LuZr8 (P6/mmm)

This crystal was derived from ScZr8 (P6/mmm; itself a constructed crystal) by replacing Sc by Lu.

Method
Our DFT code relaxed the cell in r2SCAN, with our DFT code's soft PAW datasets, plane waves to 500 eV, Gaussian smearing of 0.1 eV. That geometry also served for the hybrid HSE06 (our DFT code) and all-electron LDA+SOC (FLEUR). A copy was also relaxed with PBEsol (our DFT code).

Computing times, on virtual CPUs of a shared AMD EPYC server
Method | k-points | One run
r2SCAN (our DFT code) | 5×5×11 | 48 s on 1 CPU
r2SCAN (VASP) | 5×5×11 | not given
PBEsol (our DFT code) | 5×5×11 | 29 s on 1 CPU
LDA+SOC (FLEUR) | 5×5×11 | not given
v2-sregTM (VASP) | 5×5×11 | not given
r2SCAN+SOC (our DFT code) | 5×5×11 | 73 s on 2 CPUs
HSE06 (our DFT code) | 5×5×10 | 50 s on 8 CPUs
One run is the wall time to compute the 9-atom cell from scratch, at fixed geometry with those k-points, plus any analysis of its bands, orbitals and charges, which differs between methods.

HSE06 tends to make a metal's bands too wide and its moments too large, so a GGA is often nearer to measurement. The density of states is a broadened average over interpolated bands, and can be 20% or more from the value at the Fermi level itself.

Structure
data_LuZr8
_symmetry_space_group_name_H-M 'P6/mmm'
_symmetry_Int_Tables_number 191
_cell_length_a 8.759
_cell_length_b 8.759
_cell_length_c 3.19
_cell_angle_alpha 90
_cell_angle_beta 90
_cell_angle_gamma 120
loop_
_atom_site_label
_atom_site_fract_x
_atom_site_fract_y
_atom_site_fract_z
Lu1 0 0 0
Zr1 0.3333 0.6667 0
Zr2 0 0.3381 0.5

Stability
At 0 K, PBEsol finds no imaginary vibration at the zone centre.

Properties
Property | Method and value
Formation energy (eV/atom) | r2SCAN gives −0.023, PBEsol gives −0.018
Volume per atom (Å³) | r2SCAN gives 23.55, PBEsol gives 22.62
Bulk modulus (GPa) | PBEsol gives 95
Density of states at E_F (states/eV per atom) | r2SCAN gives 0.62, HSE06 gives 0.46, PBEsol gives 0.73, LDA+SOC gives 0.80
Shear modulus (GPa) | PBEsol gives 51
Debye temperature from elasticity (K) | PBEsol gives 308
Highest phonon at Γ (cm⁻¹) | PBEsol gives 190

It has no band gap in r2SCAN, and the states at the Fermi level are mainly Zr d. It has none in HSE06 either. The machine-learned potential MACE-MPA-0 disagrees on the highest TO phonon at Γ, giving 141 cm⁻¹.